Relaxed structures: P-6m2 InSe(0001) on R-3m RbLuS2(0001)

2 cells of InSe(0001) on 2 of RbLuS2(0001), with [1-210] along [11-20]; the film is strained by −1.9% and −1.9% in the plane and +1.5% along its normal. The learned potential PET-MAD placed the film on the substrate, for up to three pairs of terminations. DFT then relaxed up to 6 Å on each side of the interface, with the rest of the substrate held and the rest of the film rigid, and the same atoms of each slab alone.

The interface (16 In, 6 Lu, 6 Rb, 12 S and 16 Se atoms), relaxed in r2SCAN+rVV10:
56
Lattice="-1.9743 3.4196 0 -5.9229 -3.4196 0 0 0 71.68" pbc="T T F"
Rb -3.97 -0.012 7.737
S -5.932 -1.142 9.816
S -1.976 -1.139 9.807
Lu -1.967 1.144 11.25
Lu -3.973 -2.29 11.27
S -3.946 0.004 12.717
S -0.012 -0.004 12.718
Rb -5.923 -1.14 15.036
Rb -1.974 -1.14 15.036
S -3.949 -2.28 17.394
S -1.974 1.14 17.394
Lu -3.949 0 18.836
Lu 0 0 18.836
S -5.923 -1.14 20.278
S -1.974 -1.14 20.278
Rb -3.949 -2.28 22.636
Rb -1.974 1.14 22.636
S -5.919 -3.415 24.972
S -3.957 -0.003 24.98
Lu -5.944 -1.149 26.435
Lu -1.961 -1.13 26.417
S -3.956 -2.28 27.841
S -1.975 1.142 27.844
Rb -3.955 0.002 29.943
Se -1.877 1.211 32.809
Se -3.851 -2.209 32.879
In -5.853 -3.364 34.157
In -3.823 0.087 34.19
In -5.821 -3.347 36.941
In -3.841 0.076 36.957
Se -3.844 -2.205 38.253
Se -1.87 1.214 38.253
Se -5.826 -3.344 41.417
Se -3.852 0.076 41.417
In -5.827 -1.063 42.728
In -1.878 -1.063 42.728
In -5.821 -1.067 45.514
In -1.872 -1.067 45.514
Se -5.822 -3.346 46.824
Se -3.848 0.074 46.824
Se -3.849 -2.203 49.99
Se -1.875 1.216 49.99
In -5.824 -3.343 51.299
In -3.849 0.077 51.299
In -5.818 -3.346 54.084
In -3.843 0.073 54.084
Se -3.844 -2.205 55.394
Se -1.87 1.214 55.394
Se -5.826 -3.344 58.559
Se -3.852 0.076 58.559
In -5.827 -1.063 59.87
In -1.878 -1.063 59.87
In -5.826 -1.076 62.656
In -1.877 -1.076 62.656
Se -5.825 -3.356 63.966
Se -3.851 0.064 63.966

The strained slab of P-6m2 InSe(0001) alone (16 In and 16 Se atoms), relaxed in r2SCAN+rVV10:
32
Lattice="-1.9743 3.4196 0 -5.9229 -3.4196 0 0 0 44.8" pbc="T T F"
Se -3.845 -2.202 6.84
Se -1.869 1.215 6.838
In -5.819 -3.344 8.151
In -3.845 0.078 8.151
In -5.824 -3.348 10.939
In -3.849 0.072 10.94
Se -3.85 -2.208 12.248
Se -1.875 1.212 12.248
Se -5.832 -3.346 15.413
Se -3.858 0.074 15.413
In -5.832 -1.066 16.724
In -1.884 -1.066 16.724
In -5.827 -1.069 19.509
In -1.878 -1.069 19.509
Se -5.828 -3.348 20.82
Se -3.853 0.071 20.82
Se -3.855 -2.206 23.985
Se -1.881 1.214 23.985
In -5.829 -3.345 25.295
In -3.855 0.075 25.295
In -5.823 -3.349 28.08
In -3.849 0.071 28.08
Se -3.85 -2.208 29.39
Se -1.875 1.212 29.39
Se -5.832 -3.346 32.555
Se -3.858 0.074 32.555
In -5.832 -1.066 33.865
In -1.884 -1.066 33.865
In -5.832 -1.078 36.652
In -1.883 -1.078 36.652
Se -5.831 -3.358 37.962
Se -3.857 0.061 37.962
